Relaxed structures from a DFT study of the gas-phase oxidative addition Ir(acac)(CO) + CH3CH2I → Ir(C2H5)(acac)I(CO); acac: acetylacetonate

They can include metastable forms and fragments. Learned potentials proposed many of the starting structures.

A free molecule (6 C, 7 H, 1 Ir and 3 O atoms, singlet), relaxed in ωB97X-D3(BJ):
17
pbc="F F F"
Ir 0.244 2.348 -0.385
C 1.772 -1.393 -1.857
H 1.568 -2.436 -1.58
H 2.844 -1.181 -1.724
H 1.537 -1.244 -2.922
C 0.973 -0.416 -1.037
O 1.167 0.814 -1.311
C 0.086 -0.878 -0.048
H 0.012 -1.957 0.087
C -0.715 -0.084 0.784
C -1.617 -0.736 1.801
H -1.354 -0.368 2.804
H -2.658 -0.438 1.603
H -1.54 -1.83 1.78
O -0.793 1.197 0.802
C -0.522 3.834 0.367
O -1.003 4.768 0.837

A free molecule (8 C, 12 H, 1 I, 1 Ir and 3 O atoms, singlet), relaxed in ωB97X-D3(BJ):
25
pbc="F F F"
Ir -1.24 1.284 -0.537
C 0.444 1.464 -1.7
H 0.392 0.661 -2.453
H 0.404 2.433 -2.216
C 1.707 1.354 -0.863
H 1.792 0.374 -0.369
H 1.75 2.139 -0.094
H 2.586 1.469 -1.521
C 0.707 -0.064 3.093
H 0.005 0.418 3.79
H 1.008 -1.044 3.486
H 1.589 0.591 3.018
C 0.062 -0.158 1.736
O -0.355 0.957 1.274
C -0.025 -1.398 1.085
H 0.395 -2.263 1.598
C -0.651 -1.626 -0.152
C -0.717 -3.026 -0.708
H -0.235 -3.043 -1.697
H -1.772 -3.305 -0.853
H -0.232 -3.76 -0.051
O -1.207 -0.746 -0.888
C -2.219 1.639 -2.055
O -2.83 1.856 -2.995
I -1.359 3.794 0.072

The reactants' complex (8 C, 12 H, 1 I, 1 Ir and 3 O atoms, singlet), relaxed in ωB97X-D3(BJ):
25
pbc="F F F"
Ir -0.309 1.223 1.024
C 1.046 -2.804 0.099
H 0.531 -3.734 -0.175
H 1.63 -2.966 1.018
H 1.756 -2.534 -0.698
C 0.091 -1.656 0.319
O 0.651 -0.555 0.644
C -1.286 -1.857 0.162
H -1.618 -2.858 -0.115
C -2.279 -0.873 0.326
C -3.729 -1.237 0.115
H -4.29 -1.024 1.038
H -4.148 -0.598 -0.677
H -3.86 -2.292 -0.158
O -2.09 0.345 0.642
C -1.1 2.836 1.308
O -1.586 3.869 1.474
C 2.307 2.428 -1.502
H 2.391 3.52 -1.397
H 1.24 2.169 -1.564
H 2.797 2.133 -2.444
C 2.962 1.705 -0.341
H 4.016 1.976 -0.197
H 2.867 0.614 -0.412
I 2.01 2.169 1.509
